Relaxed surfaces of MnTi2O6 (Fddd)

Miller indices refer to the conventional cell with roughly a = 5.3 Å, b = 16.0 Å, c = 9.3 Å. A slab's termination, or an adsorbate's site, needn't be the most stable one. Unless it was free, the lattice is the bulk crystal's, which may come from another functional.

A (131) slab with H2O added as an adsorbate (2 H, 8 Mn, 49 O and 16 Ti atoms), relaxed in r2SCAN+U with the first 21 atoms held:
75
Lattice="5.3672 0 0 -1.3961 10.5877 0 0 0 27.5674" pbc="T T F"
O 4.025 0.494 6.136
O -0.205 4.125 6.137
O 1.239 7.583 6.202
O 1.13 1.573 6.791
O 2.525 5.087 6.815
O 3.807 8.659 6.902
Ti 1.3 3.526 6.967
Mn -1.258 10.548 7.027
Ti 2.73 7.032 7.076
Ti 2.918 0.968 7.497
O 3.18 2.861 7.527
Mn 4.14 4.466 7.613
O 4.53 6.326 7.589
Ti 0.146 7.978 7.627
O 0.427 9.92 7.551
O 4.539 0.33 8.458
O 0.41 3.857 8.479
O 1.861 7.345 8.603
O 2.422 1.131 9.59
O 3.735 4.622 9.595
O -0.214 8.13 9.62
Ti 4.019 0.495 10.389
Mn 1.38 7.538 10.438
O -0.235 2.094 10.505
Ti 0.023 4.014 10.457
O 1.025 5.669 10.512
O 2.34 9.174 10.487
O 1.765 3.339 11.087
O 3.028 6.92 11.113
O -0.924 10.44 11.074
Mn 1.411 1.478 11.18
Ti 2.751 5.001 11.162
Ti 4.106 8.568 11.16
O 3.048 0.893 11.942
O 4.449 4.362 12.023
O 0.396 7.883 11.958
O 1.03 1.624 13.098
O 2.423 5.08 13.117
O 3.703 8.725 13.087
Ti 2.696 1.008 13.869
Mn 4.053 4.509 13.911
Ti -0.009 8.032 13.885
O 3.707 2.647 14.018
O -0.363 6.144 13.98
O 1.066 9.669 13.95
O 1.759 7.405 14.509
O 4.451 0.325 14.595
O 0.323 3.901 14.613
Ti 1.429 5.503 14.636
Mn 2.715 9.046 14.613
Ti 0.037 1.967 14.763
O -1.045 8.462 15.429
O 1.76 1.35 15.495
O 3.051 4.869 15.463
O 2.228 9.146 16.443
O 0.991 5.743 16.578
O -0.224 2.107 16.714
Mn 1.426 1.497 17.364
Ti 3.966 8.604 17.42
O 2.399 3.119 17.511
Ti 2.625 5.064 17.49
O 3.698 6.669 17.472
O -0.426 10.249 17.467
Mn 0.025 6.047 18.02
Ti 1.387 9.528 17.965
O 3.043 0.839 18.1
O 4.411 4.454 18.211
O 0.285 7.922 18.2
Ti 4.075 2.545 18.335
O 1.506 5.473 18.88
O 2.877 8.994 18.852
O 0.574 1.847 19.014
H 1.137 2.351 19.617
O 3.594 2.589 20.111
H 3.891 1.92 20.733

A (131) slab with H2O added as an adsorbate (2 H, 8 Mn, 49 O and 16 Ti atoms), relaxed in r2SCAN+U with the first 21 atoms held:
75
Lattice="5.3672 0 0 -1.3961 10.5877 0 0 0 27.5674" pbc="T T F"
O 4.025 0.494 6.136
O -0.205 4.125 6.137
O 1.239 7.583 6.202
O 1.13 1.573 6.791
O 2.525 5.087 6.815
O 3.807 8.659 6.902
Ti 1.3 3.526 6.967
Mn -1.258 10.548 7.027
Ti 2.73 7.032 7.076
Ti 2.918 0.968 7.497
O 3.18 2.861 7.527
Mn 4.14 4.466 7.613
O 4.53 6.326 7.589
Ti 0.146 7.978 7.627
O 0.427 9.92 7.551
O 4.539 0.33 8.458
O 0.41 3.857 8.479
O 1.861 7.345 8.603
O 2.422 1.131 9.59
O 3.735 4.622 9.595
O -0.214 8.13 9.62
Ti 4.03 0.489 10.393
Mn 1.377 7.541 10.436
O -0.229 2.093 10.498
Ti 0.024 4.017 10.453
O 1.023 5.671 10.517
O 2.343 9.171 10.482
O 1.769 3.341 11.091
O 3.031 6.921 11.104
O -0.925 10.434 11.067
Mn 1.424 1.47 11.153
Ti 2.752 5.001 11.167
Ti 4.101 8.56 11.177
O 3.048 0.869 11.94
O 4.447 4.374 12.015
O 0.4 7.897 11.97
O 1.029 1.605 13.041
O 2.44 5.125 13.129
O 3.671 8.707 13.111
Ti 2.747 0.987 13.895
Mn 4.063 4.525 13.907
Ti -0.035 8.023 13.892
O 3.726 2.652 13.959
O -0.35 6.144 13.985
O 1.04 9.665 14.004
O 4.452 0.326 14.593
Ti 0.095 1.984 14.597
O 0.352 3.904 14.555
O 1.727 7.411 14.601
Ti 1.46 5.504 14.676
Mn 2.683 9.037 14.681
O -1.085 8.408 15.441
O 1.772 1.419 15.451
O 3.073 4.859 15.476
O 2.244 9.2 16.541
O -0.244 2.175 16.583
O 0.963 5.632 16.621
O -0.372 10.237 17.348
Mn 1.403 1.508 17.396
Ti 3.977 8.63 17.395
O 3.695 6.651 17.53
O 2.36 3.122 17.555
Ti 2.603 5.03 17.574
Ti 4.233 2.462 18.095
Mn 0.007 6.025 18.054
O 3.017 0.909 18.2
O 0.311 7.902 18.196
Ti 1.384 9.528 18.167
O 4.392 4.405 18.306
O 0.378 1.762 18.919
O 1.499 5.494 18.94
O 2.97 9.04 18.911
H 1.227 0.303 19.865
O 0.257 10.021 20.031
H -0.5 9.425 20.141

A (131) slab with H2O added as an adsorbate (2 H, 8 Mn, 49 O and 16 Ti atoms), relaxed in r2SCAN+U with the first 21 atoms held:
75
Lattice="5.3672 0 0 -1.3961 10.5877 0 0 0 27.5674" pbc="T T F"
O 4.025 0.494 6.136
O -0.205 4.125 6.137
O 1.239 7.583 6.202
O 1.13 1.573 6.791
O 2.525 5.087 6.815
O 3.807 8.659 6.902
Ti 1.3 3.526 6.967
Mn -1.258 10.548 7.027
Ti 2.73 7.032 7.076
Ti 2.918 0.968 7.497
O 3.18 2.861 7.527
Mn 4.14 4.466 7.613
O 4.53 6.326 7.589
Ti 0.146 7.978 7.627
O 0.427 9.92 7.551
O 4.539 0.33 8.458
O 0.41 3.857 8.479
O 1.861 7.345 8.603
O 2.422 1.131 9.59
O 3.735 4.622 9.595
O -0.214 8.13 9.62
Ti 4.022 0.491 10.396
Mn 1.38 7.538 10.439
O -0.232 2.092 10.497
Ti 0.021 4.013 10.455
O 1.023 5.668 10.514
O 2.341 9.172 10.487
O 1.767 3.339 11.084
O 3.03 6.919 11.108
O -0.926 10.436 11.076
Mn 1.417 1.474 11.164
Ti 2.749 4.999 11.162
Ti 4.108 8.562 11.162
O 3.045 0.886 11.943
O 4.446 4.36 12.019
O 0.398 7.884 11.963
O 1.024 1.627 13.069
O 2.427 5.099 13.119
O 3.69 8.707 13.095
Ti 2.712 0.999 13.892
Mn 4.054 4.515 13.907
Ti -0.02 8.029 13.896
O 3.697 2.652 14.005
O -0.354 6.144 13.978
O 1.058 9.662 13.955
O 4.446 0.325 14.568
O 0.333 3.897 14.583
O 1.746 7.409 14.558
Mn 2.707 9.044 14.624
Ti 0.068 1.972 14.668
Ti 1.437 5.507 14.651
O -1.059 8.453 15.44
O 1.732 1.336 15.478
O 3.067 4.885 15.461
O 2.234 9.202 16.46
O 0.965 5.673 16.593
O -0.28 2.13 16.652
Mn 1.377 1.525 17.414
O 2.366 3.112 17.435
Ti 3.961 8.582 17.439
Ti 2.611 4.994 17.499
O 3.702 6.641 17.497
O -0.429 10.243 17.497
Mn 0.017 6.014 18.039
Ti 1.374 9.535 17.984
O 3.001 0.876 18.214
O 0.3 7.903 18.181
Ti 4.209 2.454 18.251
O 4.38 4.421 18.293
O 1.509 5.432 18.904
O 2.864 8.971 18.862
O 0.451 1.92 18.968
H 2.15 2.428 19.962
O 3.052 2.764 20.138
H 2.93 3.696 20.358

A (131) slab with NH3 added as an adsorbate (3 H, 8 Mn, 1 N, 48 O and 16 Ti atoms), relaxed in r2SCAN+U with the first 21 atoms held:
76
Lattice="5.3672 0 0 -1.3961 10.5877 0 0 0 27.5674" pbc="T T F"
O 4.025 0.494 6.136
O -0.205 4.125 6.137
O 1.239 7.583 6.202
O 1.13 1.573 6.791
O 2.525 5.087 6.815
O 3.807 8.659 6.902
Ti 1.3 3.526 6.967
Mn -1.258 10.548 7.027
Ti 2.73 7.032 7.076
Ti 2.918 0.968 7.497
O 3.18 2.861 7.527
Mn 4.14 4.466 7.613
O 4.53 6.326 7.589
Ti 0.146 7.978 7.627
O 0.427 9.92 7.551
O 4.539 0.33 8.458
O 0.41 3.857 8.479
O 1.861 7.345 8.603
O 2.422 1.131 9.59
O 3.735 4.622 9.595
O -0.214 8.13 9.62
Ti 4.023 0.494 10.397
Mn 1.381 7.538 10.44
O -0.232 2.094 10.5
Ti 0.024 4.014 10.456
O 1.025 5.669 10.513
O 2.341 9.173 10.489
O 1.768 3.34 11.085
O 3.029 6.92 11.112
O -0.924 10.438 11.073
Mn 1.42 1.476 11.165
Ti 2.753 5.001 11.162
Ti 4.109 8.564 11.16
O 3.047 0.889 11.942
O 4.449 4.368 12.022
O 0.395 7.882 11.963
O 1.028 1.628 13.069
O 2.427 5.095 13.121
O 3.697 8.716 13.094
Ti 2.714 1.004 13.897
Mn 4.054 4.517 13.912
Ti -0.018 8.032 13.895
O 3.706 2.654 13.999
O -0.36 6.148 13.987
O 1.061 9.665 13.951
O 1.753 7.41 14.54
O 4.449 0.328 14.574
O 0.333 3.903 14.594
Ti 1.44 5.509 14.649
Mn 2.71 9.047 14.619
Ti 0.073 1.974 14.67
O -1.056 8.464 15.442
O 1.744 1.348 15.482
O 3.058 4.875 15.469
O 2.223 9.192 16.455
O -0.274 2.133 16.638
O 0.975 5.714 16.593
Mn 1.365 1.529 17.433
Ti 3.948 8.595 17.436
O 2.354 3.124 17.494
Ti 2.599 5.014 17.513
O 3.69 6.658 17.497
O -0.443 10.251 17.496
Mn 0.008 6.034 18.032
Ti 1.363 9.543 17.973
O 2.992 0.875 18.21
Ti 4.193 2.473 18.224
O 0.282 7.92 18.197
O 4.381 4.438 18.267
O 1.491 5.459 18.909
O 2.85 8.99 18.864
O 0.421 1.899 18.966
H 2.232 2.56 20.114
N 3.234 2.688 20.265
H 3.382 3.596 20.69
H 3.557 1.971 20.904

A (131) slab with NH3 added as an adsorbate (3 H, 8 Mn, 1 N, 48 O and 16 Ti atoms), relaxed in r2SCAN+U with the first 21 atoms held:
76
Lattice="5.3672 0 0 -1.3961 10.5877 0 0 0 27.5674" pbc="T T F"
O 4.025 0.494 6.136
O -0.205 4.125 6.137
O 1.239 7.583 6.202
O 1.13 1.573 6.791
O 2.525 5.087 6.815
O 3.807 8.659 6.902
Ti 1.3 3.526 6.967
Mn -1.258 10.548 7.027
Ti 2.73 7.032 7.076
Ti 2.918 0.968 7.497
O 3.18 2.861 7.527
Mn 4.14 4.466 7.613
O 4.53 6.326 7.589
Ti 0.146 7.978 7.627
O 0.427 9.92 7.551
O 4.539 0.33 8.458
O 0.41 3.857 8.479
O 1.861 7.345 8.603
O 2.422 1.131 9.59
O 3.735 4.622 9.595
O -0.214 8.13 9.62
Ti 4.032 0.501 10.396
Ti 0.007 4.029 10.446
Mn 1.388 7.527 10.428
O -0.228 2.095 10.495
O 1.024 5.672 10.517
O 2.347 9.171 10.482
O 1.77 3.34 11.083
O 3.031 6.919 11.099
O -0.923 10.437 11.075
Mn 1.426 1.481 11.152
Ti 2.743 4.991 11.21
Ti 4.094 8.568 11.151
O 3.051 0.882 11.937
O 4.45 4.37 12.019
O 0.408 7.88 11.962
O 1.041 1.626 13.049
O 2.436 5.116 13.147
O 3.691 8.69 13.095
Ti 0.022 7.979 13.841
Ti 2.738 1.004 13.896
Mn 4.039 4.525 13.915
O 3.716 2.647 13.979
O -0.359 6.147 14.006
O 1.072 9.658 13.959
O 4.467 0.325 14.538
Ti 0.102 1.992 14.613
O 0.348 3.891 14.57
O 1.745 7.415 14.604
Mn 2.707 9.057 14.606
Ti 1.431 5.488 14.79
O -1.043 8.453 15.422
O 1.756 1.363 15.474
O 3.082 4.824 15.478
O 2.291 9.282 16.497
O -0.273 2.13 16.601
O 0.956 5.616 16.639
Ti 4.045 8.47 17.285
O 3.672 6.635 17.445
Mn 1.356 1.526 17.45
O 2.309 3.107 17.546
O -0.38 10.215 17.466
Ti 2.502 5.028 17.573
Ti 1.351 9.578 17.971
Ti 4.199 2.482 18.118
O 0.326 7.937 18.126
O 2.983 0.885 18.293
O 4.323 4.377 18.365
Mn -0.099 6.026 18.353
O 0.335 1.836 18.935
O 2.903 8.845 18.935
O 1.523 5.487 19.024
H 3.134 8.1 19.537
N 4.476 6.539 20.028
H 3.966 5.727 20.373
H -0.11 6.668 20.67

A (131) slab with NH3 added as an adsorbate (3 H, 8 Mn, 1 N, 48 O and 16 Ti atoms), relaxed in r2SCAN+U with the first 21 atoms held:
76
Lattice="5.3672 0 0 -1.3961 10.5877 0 0 0 27.5674" pbc="T T F"
O 4.025 0.494 6.136
O -0.205 4.125 6.137
O 1.239 7.583 6.202
O 1.13 1.573 6.791
O 2.525 5.087 6.815
O 3.807 8.659 6.902
Ti 1.3 3.526 6.967
Mn -1.258 10.548 7.027
Ti 2.73 7.032 7.076
Ti 2.918 0.968 7.497
O 3.18 2.861 7.527
Mn 4.14 4.466 7.613
O 4.53 6.326 7.589
Ti 0.146 7.978 7.627
O 0.427 9.92 7.551
O 4.539 0.33 8.458
O 0.41 3.857 8.479
O 1.861 7.345 8.603
O 2.422 1.131 9.59
O 3.735 4.622 9.595
O -0.214 8.13 9.62
Ti 4.03 0.494 10.397
Mn 1.381 7.533 10.436
O -0.231 2.096 10.496
Ti 0.009 4.023 10.45
O 1.019 5.67 10.518
O 2.343 9.171 10.485
Mn 1.425 1.478 11.15
O 1.768 3.341 11.081
O 3.029 6.916 11.1
O -0.925 10.436 11.072
Ti 2.742 4.995 11.19
Ti 4.101 8.562 11.156
O 3.048 0.884 11.937
O 4.441 4.371 12.024
O 0.399 7.878 11.965
O 1.036 1.631 13.044
O 2.419 5.114 13.144
O 3.683 8.69 13.087
Ti 2.73 0.996 13.896
Mn 4.037 4.523 13.914
Ti -0.012 8.01 13.876
O 3.707 2.651 13.982
O -0.369 6.147 14.006
O 1.056 9.661 13.95
O 4.46 0.324 14.532
Ti 0.093 1.983 14.606
O 0.332 3.899 14.579
O 1.736 7.411 14.589
Mn 2.705 9.048 14.608
Ti 1.423 5.503 14.732
O -1.064 8.464 15.426
O 1.748 1.363 15.47
O 3.054 4.843 15.482
O 2.249 9.256 16.453
O 5.084 2.119 16.585
O 0.937 5.653 16.65
Ti 3.98 8.575 17.378
Mn 1.352 1.515 17.453
O 2.312 3.122 17.542
Ti 2.566 5.03 17.532
O 3.708 6.638 17.462
O -0.419 10.24 17.477
Ti 1.395 9.547 17.984
Ti 4.19 2.463 18.091
Mn -0.022 6.033 18.205
O 0.306 7.941 18.166
O 2.969 0.896 18.273
O 4.357 4.385 18.31
O 0.326 1.853 18.935
O 2.875 8.922 18.857
O 1.557 5.506 18.986
H 3.896 7.223 19.982
N -0.817 6.443 20.06
H 4.058 5.627 20.405
H -0.055 6.681 20.684

A (131) slab (8 Mn, 48 O and 16 Ti atoms), relaxed in r2SCAN+U with the first 21 atoms held:
72
Lattice="5.3672 0 0 -1.3961 10.5877 0 0 0 27.5674" pbc="T T F"
O 4.025 0.494 6.136
O -0.205 4.125 6.137
O 1.239 7.583 6.202
O 1.13 1.573 6.791
O 2.525 5.087 6.815
O 3.807 8.659 6.902
Ti 1.3 3.526 6.967
Mn -1.258 10.548 7.027
Ti 2.73 7.032 7.076
Ti 2.918 0.968 7.497
O 3.18 2.861 7.527
Mn 4.14 4.466 7.613
O 4.53 6.326 7.589
Ti 0.146 7.978 7.627
O 0.427 9.92 7.551
O 4.539 0.33 8.458
O 0.41 3.857 8.479
O 1.861 7.345 8.603
O 2.422 1.131 9.59
O 3.735 4.622 9.595
O -0.214 8.13 9.62
Ti 4.026 0.49 10.4
Mn 1.379 7.538 10.44
O -0.231 2.093 10.495
Ti 0.02 4.016 10.456
O 1.022 5.669 10.515
O 2.341 9.171 10.488
O 1.768 3.341 11.084
O 3.029 6.919 11.105
O -0.925 10.435 11.072
Mn 1.423 1.474 11.152
Ti 2.75 4.999 11.164
Ti 4.108 8.56 11.163
O 3.046 0.884 11.941
O 4.443 4.37 12.021
O 0.394 7.883 11.968
O 1.025 1.626 13.046
O 2.423 5.112 13.126
O 3.678 8.7 13.097
Ti 2.719 0.997 13.902
Mn 4.046 4.522 13.915
Ti -0.036 8.024 13.903
O 3.699 2.656 13.984
O -0.369 6.149 13.994
O 1.043 9.665 13.961
O 4.446 0.327 14.553
Ti 0.082 1.98 14.612
O 0.332 3.902 14.57
O 1.732 7.412 14.579
Mn 2.693 9.046 14.625
Ti 1.444 5.506 14.667
O -1.08 8.454 15.445
O 1.732 1.372 15.471
O 3.048 4.867 15.477
O 2.213 9.239 16.462
O 5.06 2.144 16.588
O 0.927 5.661 16.609
Ti 3.927 8.606 17.438
Mn 1.329 1.531 17.456
O 2.288 3.138 17.539
O 3.644 6.663 17.516
O -0.457 10.259 17.478
Ti 2.548 5.03 17.571
Mn -0.04 6.034 18.04
Ti 1.343 9.553 17.989
Ti 4.17 2.473 18.101
O 0.266 7.925 18.16
O 2.944 0.911 18.25
O 4.336 4.423 18.282
O 0.307 1.871 18.932
O 1.441 5.503 18.932
O 2.834 9.001 18.862
